Relaxed structures from a DFT study of these cases:
- a 2-atom Co cluster on bare RuO2(110)
- a single Co adatom on bare RuO2(110)
- a 3-atom Co cluster on bare RuO2(110)
- a 4-atom Co cluster on bare RuO2(110)
- a 5-atom Co cluster on bare RuO2(110)
- a 6-atom Co cluster on bare RuO2(110)

They can include metastable forms and reference structures, such as a clean host or a free molecule. Learned potentials proposed many of the starting structures, and made any amorphous part.

A slab (Co5O72Ru36, net moment 8.4 μB), relaxed in PBEsol with the first 36 atoms held:
113
Lattice="11.253 0 0 -4.1649 10.4539 0 0 0 27.3" pbc="T T F"
O 0 0 2
O 8.684 1.742 2
O 6.114 3.484 2
O 3.544 5.227 2
O 0.975 6.969 2
O -1.595 8.711 2
O 2.367 0.725 3.229
Ru 4.342 0.871 3.229
Ru 9.968 0.871 3.229
O 6.316 1.017 3.229
O -0.202 2.467 3.229
Ru 1.772 2.613 3.229
Ru 7.399 2.613 3.229
O 3.747 2.759 3.229
O 8.481 4.21 3.229
Ru -0.797 4.356 3.229
Ru 4.829 4.356 3.229
O 1.177 4.502 3.229
O 5.912 5.952 3.229
Ru 2.259 6.098 3.229
Ru 7.886 6.098 3.229
O -1.393 6.244 3.229
O 3.342 7.694 3.229
Ru -0.31 7.84 3.229
Ru 5.316 7.84 3.229
O 7.291 7.986 3.229
O 0.772 9.437 3.229
Ru -2.88 9.582 3.229
Ru 2.747 9.582 3.229
O 4.721 9.728 3.229
O 0 0 4.457
O 8.684 1.742 4.457
O 6.114 3.484 4.457
O 3.544 5.227 4.457
O 0.975 6.969 4.457
O -1.595 8.711 4.457
O 4.365 0.866 5.106
O 1.785 2.612 5.098
O -0.803 4.367 5.098
O 7.873 6.117 5.106
O 5.317 7.855 5.112
O 2.76 9.589 5.112
Ru 3.068 1.739 6.299
Ru 0.491 3.489 6.287
Ru 9.164 5.235 6.299
Ru 6.595 6.982 6.323
Ru 4.037 8.719 6.33
Ru 1.477 10.453 6.322
Ru 0.006 0.009 6.404
O 1.975 0.14 6.362
O 6.72 1.614 6.395
Ru 8.69 1.751 6.404
O -0.595 1.888 6.355
O 4.146 3.354 6.378
Ru 6.114 3.494 6.402
O 8.083 3.628 6.362
O 1.578 5.094 6.368
Ru 3.547 5.235 6.396
O 5.514 5.373 6.364
O -0.988 6.835 6.378
Ru 0.981 6.975 6.396
O 2.949 7.115 6.365
O 7.696 8.582 6.395
Ru -1.587 8.715 6.402
O 0.382 8.853 6.364
O 5.126 10.325 6.393
O 4.351 0.86 7.528
O 1.786 2.598 7.483
O -0.817 4.363 7.483
O 7.872 6.102 7.528
O 5.31 7.852 7.563
O 2.76 9.581 7.563
O 0.03 0.029 8.34
O 8.7 1.781 8.339
O 6.137 3.539 8.344
O 3.602 5.29 8.324
O 1.012 7.046 8.324
O -1.553 8.753 8.344
O 1.221 4.566 9.202
Ru 4.432 0.898 9.4
O -0.169 2.516 9.408
Ru 1.845 2.704 9.408
Ru -0.74 4.456 9.407
Ru 7.878 6.191 9.399
Ru 5.312 7.894 9.436
Ru 2.799 9.598 9.436
O 6.369 1.015 9.547
O 3.811 2.764 9.469
O -1.411 6.305 9.468
O 7.27 8.034 9.547
O 2.475 0.774 9.625
Ru 9.991 0.904 9.595
Ru 7.405 2.646 9.596
O 8.487 4.327 9.625
Ru 4.843 4.397 9.606
O 5.921 6.04 9.629
Ru 2.277 6.124 9.57
Ru -0.276 7.869 9.606
O 0.851 9.478 9.63
Ru -2.851 9.6 9.596
O 4.748 9.769 9.622
O 3.362 7.724 9.664
O 6.118 3.515 10.689
O -1.568 8.727 10.69
O 0.129 0.184 10.868
O 8.808 1.932 10.868
O 3.348 4.998 10.862
O 0.835 6.702 10.862
Co 0.118 2.937 11.247
Co 1.621 1.221 11.334
Co 9.222 3.702 11.336
Co 2.184 3.785 11.619
Co 0.139 5.171 11.62

A slab (Co5O72Ru36, net moment 7.8 μB), relaxed in PBEsol with the first 36 atoms held:
113
Lattice="11.253 0 0 -4.1649 10.4539 0 0 0 27.3" pbc="T T F"
O 0 0 2
O 8.684 1.742 2
O 6.114 3.484 2
O 3.544 5.227 2
O 0.975 6.969 2
O -1.595 8.711 2
O 2.367 0.725 3.229
Ru 4.342 0.871 3.229
Ru 9.968 0.871 3.229
O 6.316 1.017 3.229
O -0.202 2.467 3.229
Ru 1.772 2.613 3.229
Ru 7.399 2.613 3.229
O 3.747 2.759 3.229
O 8.481 4.21 3.229
Ru -0.797 4.356 3.229
Ru 4.829 4.356 3.229
O 1.177 4.502 3.229
O 5.912 5.952 3.229
Ru 2.259 6.098 3.229
Ru 7.886 6.098 3.229
O -1.393 6.244 3.229
O 3.342 7.694 3.229
Ru -0.31 7.84 3.229
Ru 5.316 7.84 3.229
O 7.291 7.986 3.229
O 0.772 9.437 3.229
Ru -2.88 9.582 3.229
Ru 2.747 9.582 3.229
O 4.721 9.728 3.229
O 0 0 4.457
O 8.684 1.742 4.457
O 6.114 3.484 4.457
O 3.544 5.227 4.457
O 0.975 6.969 4.457
O -1.595 8.711 4.457
O 4.353 0.851 5.104
O 1.774 2.604 5.098
O -0.81 4.361 5.101
O 7.866 6.106 5.106
O 5.307 7.838 5.112
O 2.753 9.573 5.109
Ru 3.06 1.73 6.297
Ru 0.481 3.485 6.293
Ru 9.164 5.231 6.305
Ru 6.587 6.973 6.321
Ru 4.03 8.706 6.33
Ru 1.469 10.442 6.316
O 1.964 0.132 6.378
O 6.711 1.6 6.367
Ru 8.677 1.742 6.395
O -0.604 1.88 6.365
O 4.145 3.342 6.372
Ru 6.113 3.479 6.409
O 8.081 3.62 6.374
O 1.573 5.083 6.365
Ru 3.543 5.22 6.402
O 5.511 5.358 6.383
O -0.995 6.827 6.368
Ru 0.973 6.962 6.403
O 2.941 7.101 6.39
O 7.687 8.571 6.375
Ru -1.595 8.705 6.406
O 0.373 8.844 6.385
O 5.113 10.315 6.369
Ru 7.081 10.453 6.39
O 4.358 0.869 7.516
O 1.78 2.614 7.478
O -0.807 4.374 7.505
O 7.873 6.103 7.525
O 5.309 7.848 7.568
O 2.76 9.579 7.558
O 8.654 1.744 8.326
O 3.561 5.205 8.337
O 0.966 6.96 8.341
O -1.591 8.681 8.348
O 7.033 10.402 8.321
O 6.124 3.466 8.358
O 2.42 0.688 9.362
Ru 4.457 0.834 9.424
O -0.214 2.496 9.412
Ru 1.805 2.553 9.391
Ru -0.817 4.415 9.44
O 1.205 4.458 9.421
Ru 7.832 6.107 9.389
Ru 5.289 7.826 9.444
Ru 2.783 9.555 9.428
O 3.767 2.676 9.495
O 8.48 4.28 9.529
O -1.471 6.275 9.55
Ru -2.926 9.543 9.534
Ru 9.942 0.875 9.568
Ru 7.447 2.644 9.642
Ru 4.802 4.3 9.621
O 5.874 5.957 9.607
Ru 2.266 6.09 9.572
O 3.34 7.677 9.606
Ru -0.302 7.824 9.606
O 7.241 7.965 9.624
O 0.851 9.392 9.597
O 4.727 9.713 9.644
O 6.368 0.98 9.674
O 6.119 3.473 10.681
O 0.144 0.241 10.793
O -1.534 8.81 10.839
O 8.915 2.027 10.893
O 3.335 4.935 10.855
O 0.8 6.677 10.851
Co 2.832 0.165 11.138
Co -0.777 2.968 11.37
Co 1.794 3.953 11.363
Co 1.105 1.639 11.551
Co -0.012 5.188 11.611

A slab (Co5O72Ru36, net moment 12.7 μB), relaxed in PBEsol with the first 36 atoms held:
113
Lattice="11.253 0 0 -4.1649 10.4539 0 0 0 27.3" pbc="T T F"
O 0 0 2
O 8.684 1.742 2
O 6.114 3.484 2
O 3.544 5.227 2
O 0.975 6.969 2
O -1.595 8.711 2
O 2.367 0.725 3.229
Ru 4.342 0.871 3.229
Ru 9.968 0.871 3.229
O 6.316 1.017 3.229
O -0.202 2.467 3.229
Ru 1.772 2.613 3.229
Ru 7.399 2.613 3.229
O 3.747 2.759 3.229
O 8.481 4.21 3.229
Ru -0.797 4.356 3.229
Ru 4.829 4.356 3.229
O 1.177 4.502 3.229
O 5.912 5.952 3.229
Ru 2.259 6.098 3.229
Ru 7.886 6.098 3.229
O -1.393 6.244 3.229
O 3.342 7.694 3.229
Ru -0.31 7.84 3.229
Ru 5.316 7.84 3.229
O 7.291 7.986 3.229
O 0.772 9.437 3.229
Ru -2.88 9.582 3.229
Ru 2.747 9.582 3.229
O 4.721 9.728 3.229
O 0 0 4.457
O 8.684 1.742 4.457
O 6.114 3.484 4.457
O 3.544 5.227 4.457
O 0.975 6.969 4.457
O -1.595 8.711 4.457
O 4.352 0.864 5.11
O 1.782 2.607 5.105
O -0.799 4.357 5.101
O 7.872 6.107 5.102
O 5.309 7.845 5.11
O 2.75 9.58 5.111
Ru 3.059 1.741 6.317
Ru 0.497 3.478 6.303
Ru 9.165 5.231 6.296
Ru 6.593 6.975 6.314
Ru 4.03 8.712 6.328
Ru 1.468 10.449 6.319
Ru 0.001 0.001 6.394
O 1.969 0.138 6.378
O 6.718 1.604 6.38
Ru 8.687 1.742 6.402
O -0.597 1.88 6.369
O 4.144 3.347 6.378
Ru 6.115 3.483 6.401
O 8.085 3.621 6.378
O 1.577 5.086 6.369
Ru 3.544 5.226 6.394
O 5.513 5.363 6.377
O -0.992 6.83 6.378
Ru 0.976 6.966 6.402
O 2.943 7.106 6.38
O 7.69 8.575 6.377
Ru -1.594 8.711 6.401
O 0.375 8.846 6.379
O 5.12 10.316 6.38
O 4.35 0.865 7.53
O 1.783 2.606 7.534
O -0.798 4.356 7.479
O 7.872 6.107 7.52
O 5.306 7.847 7.553
O 2.753 9.578 7.559
O 8.67 1.738 8.338
O 6.113 3.477 8.336
O 3.557 5.233 8.322
O 0.973 6.983 8.338
O -1.589 8.714 8.336
O 7.087 10.44 8.322
Ru 4.374 0.849 9.395
O -0.227 2.508 9.421
Ru -0.895 4.422 9.38
O 1.13 4.509 9.421
Ru 7.818 6.144 9.386
Ru 5.292 7.857 9.425
Ru 2.754 9.578 9.433
O 2.422 0.735 9.549
Ru 1.775 2.611 9.479
O 3.758 2.705 9.549
O 8.432 4.286 9.525
O -1.481 6.261 9.525
Ru 9.965 0.846 9.569
O 6.331 0.987 9.598
Ru 7.402 2.633 9.606
Ru 4.826 4.345 9.596
O 5.871 5.99 9.584
Ru 2.281 6.11 9.569
O 3.343 7.705 9.612
Ru -0.327 7.83 9.606
O 7.24 8.009 9.584
O 0.805 9.434 9.598
Ru -2.871 9.589 9.596
O 4.712 9.723 9.612
O 6.111 3.487 10.673
O -1.599 8.713 10.673
O 8.814 1.949 10.839
O 0.83 6.772 10.839
O 0.155 0.179 10.864
O 3.436 5.017 10.864
Co -0.861 2.852 11.275
Co 0.575 4.971 11.275
Co 1.08 1.584 11.6
Co 2.472 3.638 11.601
Co 0.7 3.34 12.882

A slab (Co5O72Ru36, net moment 12.7 μB), relaxed in PBEsol with the first 36 atoms held:
113
Lattice="11.253 0 0 -4.1649 10.4539 0 0 0 27.3" pbc="T T F"
O 0 0 2
O 8.684 1.742 2
O 6.114 3.484 2
O 3.544 5.227 2
O 0.975 6.969 2
O -1.595 8.711 2
O 2.367 0.725 3.229
Ru 4.342 0.871 3.229
Ru 9.968 0.871 3.229
O 6.316 1.017 3.229
O -0.202 2.467 3.229
Ru 1.772 2.613 3.229
Ru 7.399 2.613 3.229
O 3.747 2.759 3.229
O 8.481 4.21 3.229
Ru -0.797 4.356 3.229
Ru 4.829 4.356 3.229
O 1.177 4.502 3.229
O 5.912 5.952 3.229
Ru 2.259 6.098 3.229
Ru 7.886 6.098 3.229
O -1.393 6.244 3.229
O 3.342 7.694 3.229
Ru -0.31 7.84 3.229
Ru 5.316 7.84 3.229
O 7.291 7.986 3.229
O 0.772 9.437 3.229
Ru -2.88 9.582 3.229
Ru 2.747 9.582 3.229
O 4.721 9.728 3.229
O 0 0 4.457
O 8.684 1.742 4.457
O 6.114 3.484 4.457
O 3.544 5.227 4.457
O 0.975 6.969 4.457
O -1.595 8.711 4.457
O 4.354 0.863 5.109
O 1.782 2.607 5.105
O -0.8 4.358 5.101
O 7.871 6.108 5.102
O 5.31 7.845 5.11
O 2.751 9.58 5.111
Ru 3.06 1.74 6.315
Ru 0.497 3.478 6.302
Ru 9.164 5.231 6.295
Ru 6.592 6.975 6.313
Ru 4.03 8.712 6.327
Ru 1.47 10.448 6.317
Ru 0.001 0.001 6.393
O 1.969 0.138 6.375
O 6.719 1.605 6.379
Ru 8.688 1.741 6.403
O -0.597 1.88 6.367
O 4.144 3.347 6.375
Ru 6.115 3.484 6.401
O 8.085 3.62 6.378
O 1.577 5.086 6.367
Ru 3.544 5.225 6.393
O 5.512 5.363 6.375
O -0.992 6.83 6.378
Ru 0.977 6.965 6.403
O 2.944 7.106 6.379
O 7.69 8.575 6.375
Ru -1.594 8.711 6.402
O 0.375 8.845 6.379
O 5.12 10.316 6.379
O 4.351 0.865 7.524
O 1.783 2.606 7.532
O -0.798 4.356 7.477
O 7.871 6.108 7.518
O 5.306 7.847 7.552
O 2.754 9.577 7.558
O 8.67 1.737 8.341
O 6.111 3.478 8.337
O 3.555 5.231 8.319
O 0.974 6.984 8.341
O -1.59 8.717 8.337
O 7.088 10.442 8.319
Ru 4.374 0.849 9.389
O -0.227 2.512 9.419
Ru -0.902 4.426 9.375
O 1.126 4.508 9.419
Ru 7.812 6.148 9.384
Ru 5.291 7.857 9.424
Ru 2.754 9.577 9.433
O 2.423 0.735 9.541
Ru 1.776 2.611 9.478
O 3.758 2.704 9.541
O 8.427 4.289 9.523
O -1.486 6.265 9.523
Ru 9.97 0.846 9.571
O 6.332 0.987 9.594
Ru 7.399 2.633 9.606
Ru 4.819 4.342 9.6
O 5.866 5.991 9.589
Ru 2.284 6.105 9.571
O 3.344 7.704 9.616
Ru -0.329 7.833 9.606
O 7.238 8.014 9.589
O 0.806 9.434 9.594
Ru -2.871 9.597 9.6
O 4.713 9.723 9.616
O 6.106 3.485 10.67
O -1.598 8.719 10.67
O 8.817 1.952 10.828
O 0.829 6.768 10.828
O 0.169 0.197 10.869
O 3.424 4.997 10.868
Co -0.858 2.853 11.268
Co 0.575 4.968 11.268
Co 1.074 1.608 11.619
Co 2.447 3.634 11.62
Co 0.658 3.369 12.899

A slab (Co5O72Ru36, net moment 12.7 μB), relaxed in PBEsol with the first 36 atoms held:
113
Lattice="11.253 0 0 -4.1649 10.4539 0 0 0 27.3" pbc="T T F"
O 0 0 2
O 8.684 1.742 2
O 6.114 3.484 2
O 3.544 5.227 2
O 0.975 6.969 2
O -1.595 8.711 2
O 2.367 0.725 3.229
Ru 4.342 0.871 3.229
Ru 9.968 0.871 3.229
O 6.316 1.017 3.229
O -0.202 2.467 3.229
Ru 1.772 2.613 3.229
Ru 7.399 2.613 3.229
O 3.747 2.759 3.229
O 8.481 4.21 3.229
Ru -0.797 4.356 3.229
Ru 4.829 4.356 3.229
O 1.177 4.502 3.229
O 5.912 5.952 3.229
Ru 2.259 6.098 3.229
Ru 7.886 6.098 3.229
O -1.393 6.244 3.229
O 3.342 7.694 3.229
Ru -0.31 7.84 3.229
Ru 5.316 7.84 3.229
O 7.291 7.986 3.229
O 0.772 9.437 3.229
Ru -2.88 9.582 3.229
Ru 2.747 9.582 3.229
O 4.721 9.728 3.229
O 0 0 4.457
O 8.684 1.742 4.457
O 6.114 3.484 4.457
O 3.544 5.227 4.457
O 0.975 6.969 4.457
O -1.595 8.711 4.457
O 4.344 0.87 5.101
O 1.762 2.62 5.105
O -0.809 4.363 5.109
O 7.882 6.1 5.111
O 5.323 7.835 5.11
O 2.761 9.572 5.102
Ru 3.047 1.749 6.303
Ru 0.485 3.486 6.316
Ru 9.163 5.232 6.318
Ru 6.603 6.968 6.327
Ru 4.04 8.706 6.314
Ru 1.469 10.449 6.296
Ru 0.001 0.001 6.393
O 1.968 0.141 6.366
O 6.713 1.607 6.379
Ru 8.683 1.743 6.401
O -0.6 1.88 6.376
O 4.142 3.347 6.366
Ru 6.11 3.485 6.403
O 8.079 3.622 6.378
O 1.576 5.088 6.375
Ru 3.544 5.226 6.393
O 5.513 5.364 6.38
O -0.995 6.835 6.378
Ru 0.974 6.97 6.401
O 2.943 7.106 6.376
O 7.689 8.574 6.381
Ru -1.597 8.715 6.403
O 0.371 8.85 6.379
O 5.12 10.317 6.376
O 4.342 0.871 7.477
O 1.761 2.621 7.534
O -0.806 4.362 7.526
O 2.761 9.572 7.52
O 7.879 6.103 7.559
O 5.327 7.833 7.553
O 8.687 1.749 8.336
O 6.128 3.489 8.341
O 3.544 5.238 8.32
O 0.969 6.963 8.336
O -1.593 8.697 8.341
O 7.078 10.45 8.32
O 2.419 0.717 9.419
Ru 4.447 0.8 9.374
O 3.773 2.714 9.419
Ru -0.829 4.377 9.39
Ru 7.879 6.102 9.434
Ru 5.341 7.823 9.425
Ru 2.821 9.532 9.386
O 6.37 0.937 9.524
O -0.212 2.522 9.543
Ru 1.771 2.614 9.479
O 1.122 4.491 9.543
O 0.866 9.416 9.524
Ru 9.978 0.885 9.598
Ru 7.399 2.592 9.606
O 8.466 4.239 9.595
Ru 4.829 4.38 9.57
O 5.92 5.957 9.614
Ru 2.25 6.083 9.599
O -1.425 6.247 9.595
O 3.395 7.666 9.589
Ru -0.291 7.848 9.606
O 7.289 7.976 9.614
Ru -2.903 9.574 9.57
O 4.767 9.69 9.589
O 8.692 1.742 10.673
O 0.978 6.962 10.673
O 5.981 3.275 10.831
O -1.45 8.913 10.831
O 0.122 0.229 10.868
O 3.377 5.029 10.868
Co 2.966 0.263 11.267
Co 4.398 2.374 11.267
Co 1.092 1.595 11.617
Co 2.467 3.622 11.618
Co 2.877 1.864 12.896

A slab (Co5O72Ru36, net moment 7.9 μB), relaxed in PBEsol with the first 36 atoms held:
113
Lattice="11.253 0 0 -4.1649 10.4539 0 0 0 27.3" pbc="T T F"
O 0 0 2
O 8.684 1.742 2
O 6.114 3.484 2
O 3.544 5.227 2
O 0.975 6.969 2
O -1.595 8.711 2
O 2.367 0.725 3.229
Ru 4.342 0.871 3.229
Ru 9.968 0.871 3.229
O 6.316 1.017 3.229
O -0.202 2.467 3.229
Ru 1.772 2.613 3.229
Ru 7.399 2.613 3.229
O 3.747 2.759 3.229
O 8.481 4.21 3.229
Ru -0.797 4.356 3.229
Ru 4.829 4.356 3.229
O 1.177 4.502 3.229
O 5.912 5.952 3.229
Ru 2.259 6.098 3.229
Ru 7.886 6.098 3.229
O -1.393 6.244 3.229
O 3.342 7.694 3.229
Ru -0.31 7.84 3.229
Ru 5.316 7.84 3.229
O 7.291 7.986 3.229
O 0.772 9.437 3.229
Ru -2.88 9.582 3.229
Ru 2.747 9.582 3.229
O 4.721 9.728 3.229
O 0 0 4.457
O 8.684 1.742 4.457
O 6.114 3.484 4.457
O 3.544 5.227 4.457
O 0.975 6.969 4.457
O -1.595 8.711 4.457
O 4.328 0.892 5.105
O 1.773 2.629 5.111
O -0.783 4.362 5.111
O 7.91 6.093 5.105
O 5.33 7.838 5.097
O 2.74 9.594 5.097
Ru 5.619 0.009 6.295
Ru 3.05 1.757 6.32
Ru 0.493 3.493 6.329
Ru -2.066 5.226 6.321
Ru 6.613 6.965 6.295
Ru 4.035 8.716 6.283
Ru 0.003 0.008 6.398
O 1.969 0.147 6.363
O 6.722 1.608 6.379
Ru 8.691 1.747 6.398
O -0.594 1.889 6.364
O 4.153 3.356 6.395
Ru 6.124 3.488 6.405
O 8.091 3.626 6.363
O 1.582 5.099 6.393
Ru 3.551 5.237 6.405
O 5.52 5.367 6.362
O -0.988 6.842 6.395
Ru 0.981 6.979 6.406
O 2.949 7.115 6.354
O 7.69 8.582 6.379
Ru -1.595 8.722 6.405
O 0.374 8.856 6.363
O 5.122 10.32 6.368
O 4.328 0.877 7.524
O 7.897 6.087 7.524
O 5.33 7.824 7.478
O 2.726 9.589 7.478
O 1.767 2.627 7.561
O -0.783 4.356 7.561
O 0.061 0.066 8.322
O 8.722 1.823 8.322
O 6.159 3.528 8.344
O 3.577 5.254 8.338
O 0.988 7.01 8.338
O -1.572 8.77 8.344
O 4.767 9.796 9.197
Ru 4.337 0.966 9.397
Ru 1.769 2.67 9.436
Ru -0.744 4.374 9.436
Ru 7.976 6.129 9.397
O 3.375 7.744 9.396
Ru 5.39 7.936 9.399
Ru 2.808 9.686 9.399
O 6.299 1.079 9.465
O 3.728 2.808 9.543
O -1.34 6.244 9.543
O 7.355 7.994 9.465
O 2.381 0.816 9.628
Ru 9.988 0.9 9.57
Ru 7.437 2.642 9.607
O 8.561 4.256 9.628
Ru 4.861 4.374 9.597
O 1.206 4.545 9.618
O 6.019 6.006 9.624
Ru 2.283 6.132 9.592
Ru -0.305 7.877 9.597
Ru -2.868 9.629 9.607
O 0.782 9.556 9.624
O -0.18 2.5 9.664
O 6.143 3.499 10.684
O -1.593 8.743 10.684
O 8.542 1.466 10.861
O 3.686 5.428 10.854
O 1.108 7.175 10.854
O 6.884 10.22 10.861
Co 3.654 8.154 11.237
Co 5.177 6.468 11.345
Co 1.523 8.945 11.345
Co 5.716 9.012 11.62
Co 3.688 10.387 11.619

A slab (Co5O72Ru36, net moment 13.7 μB), relaxed in PBEsol with the first 36 atoms held:
113
Lattice="11.253 0 0 -4.1649 10.4539 0 0 0 27.3" pbc="T T F"
O 0 0 2
O 8.684 1.742 2
O 6.114 3.484 2
O 3.544 5.227 2
O 0.975 6.969 2
O -1.595 8.711 2
O 2.367 0.725 3.229
Ru 4.342 0.871 3.229
Ru 9.968 0.871 3.229
O 6.316 1.017 3.229
O -0.202 2.467 3.229
Ru 1.772 2.613 3.229
Ru 7.399 2.613 3.229
O 3.747 2.759 3.229
O 8.481 4.21 3.229
Ru -0.797 4.356 3.229
Ru 4.829 4.356 3.229
O 1.177 4.502 3.229
O 5.912 5.952 3.229
Ru 2.259 6.098 3.229
Ru 7.886 6.098 3.229
O -1.393 6.244 3.229
O 3.342 7.694 3.229
Ru -0.31 7.84 3.229
Ru 5.316 7.84 3.229
O 7.291 7.986 3.229
O 0.772 9.437 3.229
Ru -2.88 9.582 3.229
Ru 2.747 9.582 3.229
O 4.721 9.728 3.229
O 0 0 4.457
O 8.684 1.742 4.457
O 6.114 3.484 4.457
O 3.544 5.227 4.457
O 0.975 6.969 4.457
O -1.595 8.711 4.457
O 4.345 0.869 5.099
O 1.762 2.62 5.103
O -0.809 4.364 5.108
O 7.883 6.1 5.11
O 5.324 7.835 5.109
O 2.762 9.572 5.1
Ru 3.047 1.749 6.298
Ru 0.485 3.486 6.313
Ru 9.163 5.232 6.316
Ru 6.603 6.968 6.325
Ru 4.04 8.705 6.311
Ru 1.469 10.449 6.293
Ru 0.001 0.001 6.395
O 1.968 0.141 6.367
O 6.713 1.606 6.377
Ru 8.683 1.742 6.406
O -0.6 1.879 6.372
O 4.141 3.346 6.367
Ru 6.109 3.485 6.408
O 8.079 3.621 6.381
O 1.576 5.089 6.372
Ru 3.543 5.226 6.395
O 5.513 5.365 6.378
O -0.995 6.835 6.381
Ru 0.974 6.969 6.406
O 2.943 7.106 6.375
O 7.689 8.574 6.378
Ru -1.598 8.715 6.408
O 0.371 8.85 6.377
O 5.12 10.317 6.375
O 4.342 0.871 7.472
O 1.76 2.622 7.53
O -0.806 4.362 7.522
O 5.327 7.833 7.548
O 2.763 9.572 7.515
O 7.88 6.103 7.556
O 8.687 1.748 8.339
O 6.128 3.485 8.344
O 3.541 5.239 8.317
O 0.97 6.963 8.339
O -1.59 8.698 8.344
O 7.076 10.452 8.317
O 2.417 0.719 9.416
Ru 4.446 0.8 9.369
O 3.771 2.716 9.416
Ru -0.828 4.376 9.386
Ru 7.878 6.103 9.432
Ru 5.344 7.821 9.421
Ru 2.821 9.532 9.383
O 6.37 0.936 9.521
O -0.214 2.522 9.541
Ru 1.77 2.615 9.476
O 1.122 4.492 9.541
O 0.868 9.417 9.521
Ru 9.98 0.88 9.6
Ru 7.4 2.593 9.606
O 8.468 4.241 9.588
Ru 4.824 4.382 9.571
O 5.92 5.955 9.609
Ru 2.255 6.084 9.6
O -1.426 6.245 9.588
O 3.398 7.667 9.583
Ru -0.291 7.847 9.606
O 7.291 7.976 9.608
Ru -2.906 9.577 9.572
O 4.767 9.687 9.582
O 8.691 1.738 10.666
O 0.981 6.964 10.666
O 5.978 3.273 10.824
O -1.449 8.916 10.824
O 0.119 0.23 10.874
O 3.375 5.031 10.874
Co 2.973 0.261 11.265
Co 4.402 2.369 11.265
Co 1.096 1.595 11.618
Co 2.468 3.619 11.618
Co 2.883 1.86 12.891

A slab (Co5O72Ru36, net moment 3.1 μB), relaxed in r2SCAN+rVV10 with the first 36 atoms held:
113
Lattice="11.253 0 0 -4.1649 10.4539 0 0 0 27.3" pbc="T T F"
O 0 0 2
O 8.684 1.742 2
O 6.114 3.484 2
O 3.544 5.227 2
O 0.975 6.969 2
O -1.595 8.711 2
O 2.367 0.725 3.229
Ru 4.342 0.871 3.229
Ru 9.968 0.871 3.229
O 6.316 1.017 3.229
O -0.202 2.467 3.229
Ru 1.772 2.613 3.229
Ru 7.399 2.613 3.229
O 3.747 2.759 3.229
O 8.481 4.21 3.229
Ru -0.797 4.356 3.229
Ru 4.829 4.356 3.229
O 1.177 4.502 3.229
O 5.912 5.952 3.229
Ru 2.259 6.098 3.229
Ru 7.886 6.098 3.229
O -1.393 6.244 3.229
O 3.342 7.694 3.229
Ru -0.31 7.84 3.229
Ru 5.316 7.84 3.229
O 7.291 7.986 3.229
O 0.772 9.437 3.229
Ru -2.88 9.582 3.229
Ru 2.747 9.582 3.229
O 4.721 9.728 3.229
O 0 0 4.457
O 8.684 1.742 4.457
O 6.114 3.484 4.457
O 3.544 5.227 4.457
O 0.975 6.969 4.457
O -1.595 8.711 4.457
O 4.338 0.885 5.099
O 1.776 2.627 5.102
O -0.786 4.365 5.102
O 7.901 6.101 5.099
O 5.325 7.844 5.097
O 2.746 9.591 5.097
Ru 5.633 0.002 6.319
Ru 3.057 1.752 6.33
Ru 0.492 3.491 6.33
Ru -2.073 5.231 6.331
Ru 6.601 6.975 6.32
Ru 4.036 8.72 6.32
Ru 0.004 0.01 6.416
O 1.979 0.154 6.372
O 6.715 1.602 6.388
Ru 8.691 1.75 6.414
O -0.589 1.897 6.369
O 4.146 3.345 6.402
Ru 6.123 3.492 6.418
O 8.095 3.638 6.371
O 1.575 5.087 6.394
Ru 3.549 5.239 6.421
O 5.524 5.378 6.372
O -0.995 6.832 6.404
Ru 0.985 6.977 6.423
O 2.955 7.123 6.365
O 7.686 8.574 6.389
Ru -1.592 8.722 6.418
O 0.382 8.863 6.375
O 5.119 10.316 6.376
O 5.324 7.83 7.532
O 2.732 9.586 7.532
O 4.329 0.867 7.561
O 1.766 2.617 7.584
O -0.791 4.351 7.584
O 7.888 6.085 7.561
O 0.051 0.06 8.343
O 8.72 1.811 8.34
O 6.151 3.525 8.366
O 3.56 5.255 8.352
O 0.999 6.991 8.356
O -1.57 8.761 8.367
O 4.755 9.776 9.277
Ru 4.33 0.943 9.412
Ru 1.759 2.651 9.441
Ru -0.754 4.356 9.44
Ru 7.96 6.111 9.413
O 6.294 1.076 9.517
O 3.374 7.737 9.522
Ru 5.388 7.898 9.474
O 7.355 7.986 9.517
Ru 2.78 9.669 9.475
Ru 9.974 0.883 9.589
Ru 7.425 2.634 9.646
O 3.716 2.797 9.573
Ru 4.83 4.357 9.629
Ru 2.282 6.123 9.63
O -1.344 6.23 9.572
Ru -0.308 7.842 9.629
Ru -2.867 9.612 9.648
O 2.363 0.795 9.688
O -0.191 2.484 9.737
O 8.552 4.229 9.685
O 1.201 4.533 9.697
O 5.987 5.972 9.711
O 0.769 9.514 9.713
O 6.115 3.482 10.751
O -1.595 8.71 10.755
O 8.553 1.528 10.91
O 3.688 5.382 10.93
O 1.068 7.148 10.925
O 6.936 10.259 10.909
Co 3.709 8.251 11.39
Co 5.181 6.464 11.503
Co 1.507 8.935 11.506
Co 7.737 0.054 11.706
Co 5.855 8.97 11.708
